Relaxed crystal structures

CsPdF3 (R-3m), relaxed in HSE06:
{"group": "R-3m", "cell": {"a": 6.337, "c": 31.788}, "sites": [["Cs", "6c", 0, 0, 0.2877], ["Cs", "6c", 0, 0, 0.1263], ["Pd", "3a", 0, 0, 0], ["Pd", "3b", 0, 0, 0.5], ["Pd", "6c", 0, 0, 0.4077], ["F", "18h", 0.1656, 0.8344, 0.0383], ["F", "18h", 0.4819, 0.5181, 0.1211]]}

NaPdF3 (Pnma), relaxed in HSE06:
{"group": "Pnma", "cell": {"a": 5.867, "b": 8.126, "c": 5.627}, "sites": [["Na", "4c", 0.061, 0.25, 0.9829], ["Pd", "4b", 0, 0, 0.5], ["F", "4c", 0.4383, 0.25, 0.1273], ["F", "8d", 0.3064, 0.0681, 0.689]]}

FrPdF3 (R-3m), relaxed in HSE06:
{"group": "R-3m", "cell": {"a": 6.422, "c": 31.886}, "sites": [["Fr", "6c", 0, 0, 0.2876], ["Fr", "6c", 0, 0, 0.1265], ["Pd", "3a", 0, 0, 0], ["Pd", "3b", 0, 0, 0.5], ["Pd", "6c", 0, 0, 0.4071], ["F", "18h", 0.1652, 0.8348, 0.0381], ["F", "18h", 0.4788, 0.5212, 0.1208]]}

KPdF3 (I4/mcm), relaxed in HSE06:
{"group": "I4/mcm", "cell": {"a": 5.992, "c": 8.651}, "sites": [["K", "4b", 0, 0.5, 0.25], ["Pd", "4c", 0, 0, 0], ["F", "4a", 0, 0, 0.25], ["F", "8h", 0.2016, 0.7016, 0]]}

CsVF3 (R-3m), relaxed in HSE06:
{"group": "R-3m", "cell": {"a": 6.296, "c": 23.004}, "sites": [["Cs", "3a", 0, 0, 0], ["Cs", "6c", 0, 0, 0.215], ["V", "3b", 0, 0, 0.5], ["V", "6c", 0, 0, 0.3801], ["F", "9e", 0.5, 0, 0], ["F", "18h", 0.1897, 0.8103, 0.1073]]}

RbPdF3 (R-3m), relaxed in HSE06:
{"group": "R-3m", "cell": {"a": 6.187, "c": 31.891}, "sites": [["Rb", "6c", 0, 0, 0.1239], ["Rb", "6c", 0, 0, 0.2867], ["Pd", "3a", 0, 0, 0], ["Pd", "3b", 0, 0, 0.5], ["Pd", "6c", 0, 0, 0.4097], ["F", "18h", 0.1538, 0.8462, 0.4552], ["F", "18h", 0.1638, 0.8362, 0.0401]]}
